Relaxed surfaces of VCu3Te4 (P-43m)

Miller indices refer to the conventional cell with roughly a = 5.9 Å. A slab's termination, or an adsorbate's site, needn't be the most stable one. Unless it was free, the lattice is the bulk crystal's, which may come from another functional.

A (100) slab (18 Cu, 24 Te and 6 V atoms), relaxed in r2SCAN:
48
Lattice="8.3514 0 0 0 8.3514 0 0 0 32.276" pbc="T T F"
Cu 0 0 7.671
Te 4.176 2.172 8.695
Te 4.176 6.18 8.695
Te 0 2.17 8.784
Te 0 6.182 8.784
Cu 2.136 2.085 10.223
Cu 6.216 2.085 10.223
V 4.176 4.176 10.22
Cu 2.136 6.267 10.223
Cu 6.216 6.267 10.223
V 0 0 10.266
Te 2.094 0 11.708
Te 6.257 0 11.708
Te 2.076 4.176 11.714
Te 6.275 4.176 11.714
Cu 0 0 13.184
Cu 4.176 4.176 13.18
Te 0 2.092 14.658
Te 4.176 2.087 14.659
Te 0 6.259 14.658
Te 4.176 6.264 14.659
V 0 0 16.137
Cu 2.088 2.088 16.138
Cu 6.263 2.088 16.138
V 4.176 4.176 16.139
Cu 2.088 6.264 16.138
Cu 6.263 6.264 16.138
Te 2.089 0 17.617
Te 6.263 0 17.617
Te 2.083 4.176 17.618
Te 6.268 4.176 17.618
Cu 0 0 19.097
Cu 4.176 4.176 19.092
Te 0 2.1 20.562
Te 4.176 2.081 20.568
Te 0 6.252 20.562
Te 4.176 6.27 20.568
V 4.176 4.176 22.01
V 0 0 22.056
Cu 2.091 2.04 22.053
Cu 6.26 2.04 22.053
Cu 2.091 6.311 22.053
Cu 6.26 6.311 22.053
Te 2.006 4.176 23.492
Te 6.346 4.176 23.492
Te 2.004 0 23.581
Te 6.347 0 23.581
Cu 4.176 4.176 24.605

A (100) slab (9 Cu, 12 Te and 3 V atoms), relaxed in r2SCAN with the first 11 atoms held:
24
Lattice="5.9053 0 0 0 5.9053 0 0 0 30.8019" pbc="T T F"
Te 1.479 1.479 11.711
Te 4.427 4.427 11.711
Cu 0 0 13.185
Te 4.427 1.479 14.659
Te 1.479 4.427 14.659
V 0 0 16.138
Cu 2.953 0 16.138
Cu 0 2.953 16.138
Te 1.479 1.479 17.617
Te 4.427 4.427 17.617
Cu 0 0 19.091
Cu 0 0 7.653
Te 4.363 1.542 8.732
Te 1.542 4.363 8.732
Cu 2.953 0 10.218
Cu 0 2.953 10.218
V 0 0 10.254
Te 4.411 1.494 20.537
Te 1.494 4.411 20.537
V 0 0 21.997
Cu 2.953 0 22.046
Cu 0 2.953 22.046
Te 1.403 1.403 23.529
Te 4.502 4.502 23.529

A (111) slab (9 Cu, 12 Te and 3 V atoms), relaxed in r2SCAN with the first 8 atoms held:
24
Lattice="8.3514 0 0 4.1757 7.2325 0 0 0 23.0836" pbc="T T F"
Cu 4.176 0 10.689
Cu 2.088 3.616 10.689
Cu 6.264 3.616 10.689
Te 2.085 1.204 11.541
Te 6.267 1.204 11.541
Te 4.176 4.825 11.541
Te 8.351 4.822 11.546
V 4.176 2.411 12.394
Te 0 0 6.867
Cu 8.351 2.325 7.729
Cu 6.19 6.07 7.729
Cu 10.513 6.07 7.729
Te 4.176 0.029 8.129
Te 2.113 3.602 8.129
Te 6.239 3.602 8.129
V 8.351 4.822 8.974
Cu 2.089 1.206 14.097
Cu 6.263 1.206 14.097
Cu 4.176 4.821 14.097
Te 4.176 2.411 14.961
Te 8.351 2.4 15.022
Te 6.254 6.033 15.022
Te 10.449 6.033 15.022
V 0 0 15.622

A (211) slab (15 Cu, 20 Te and 5 V atoms), relaxed in r2SCAN with the first 16 atoms held:
40
Lattice="8.3514 0 0 0 10.2283 0 0 0 25.4143" pbc="T T F"
Cu 4.176 1.705 10.898
V 0 6.819 10.898
Te 0 9.38 10.898
Te 4.176 9.375 10.902
Te 2.085 2.556 12.102
Te 6.267 2.556 12.102
Cu 2.088 5.114 12.104
Cu 6.264 5.114 12.104
V 4.176 3.409 13.309
Te 0 5.965 13.313
Te 4.176 5.97 13.309
Cu 0 8.524 13.309
Cu 2.088 1.705 14.514
Cu 6.264 1.705 14.514
Te 2.091 9.375 14.513
Te 6.26 9.375 14.513
Te 2.167 9.37 7.244
Te 6.185 9.37 7.244
Te 0 2.965 7.32
Cu 2.007 1.573 7.744
Cu 6.344 1.573 7.744
V 4.176 0.02 8.485
Te 4.176 2.614 8.501
Cu 0 4.892 8.869
Te 2.094 5.964 9.688
Te 6.257 5.964 9.688
Cu 2.082 8.546 9.657
Cu 6.27 8.546 9.657
Te 0 2.625 15.654
Te 4.176 2.556 15.732
Cu 4.176 5.119 15.725
V 0 10.212 15.704
Cu 2.103 8.536 16.934
Cu 6.249 8.536 16.934
Te 2.083 5.944 17.009
Te 6.269 5.944 17.009
Cu 0 1.494 17.813
V 4.176 6.913 17.915
Te 0 9.309 18.183
Te 4.176 9.378 18.228

A (311) slab (18 Cu, 24 Te and 6 V atoms), relaxed in r2SCAN with the first 20 atoms held:
48
Lattice="8.3514 0 0 4.1757 13.8492 0 0 0 25.2485" pbc="T T F"
Te 2.091 4.406 10.841
Te 6.26 4.406 10.841
Te 4.176 11.335 10.844
Te 8.351 11.329 10.846
Cu 4.176 0 11.288
Cu 2.088 6.925 11.288
Cu 6.264 6.925 11.288
V 8.351 5.036 12.178
Te 2.085 0.629 12.622
Te 6.267 0.629 12.622
Te 4.176 7.552 12.627
Te 8.351 7.558 12.624
Cu 2.088 3.148 13.069
Cu 6.264 3.148 13.069
Cu 4.176 10.072 13.069
V 4.176 1.259 13.959
Te 4.176 3.781 14.405
Te 8.351 3.775 14.407
Te 6.267 10.701 14.402
Te 10.436 10.701 14.402
Te 6.333 12.005 7.242
Te 10.37 12.005 7.242
Te 8.351 1.915 7.932
Cu 4.176 7.709 8.076
Cu 1.998 0.456 8.176
Cu 6.353 0.456 8.176
V 8.351 12.633 8.618
Te 4.176 1.331 9.098
Te 6.345 8.219 9.071
Te 10.358 8.219 9.071
Cu 6.259 10.763 9.466
Cu 10.444 10.763 9.466
Cu 8.351 3.493 9.835
V 4.176 8.836 10.418
Cu 8.351 6.298 14.862
Cu 6.21 13.23 14.852
Cu 10.493 13.23 14.852
V 4.176 11.339 15.752
Te 8.351 13.723 16.2
Cu 4.176 2.302 16.346
Te 2.087 6.906 16.256
Te 6.264 6.906 16.256
Te 4.176 13.807 16.277
Cu 6.228 9.458 16.658
Cu 10.475 9.458 16.658
V 8.351 7.669 17.342
Te 8.351 10.034 18.034
Te 4.176 10.195 17.987
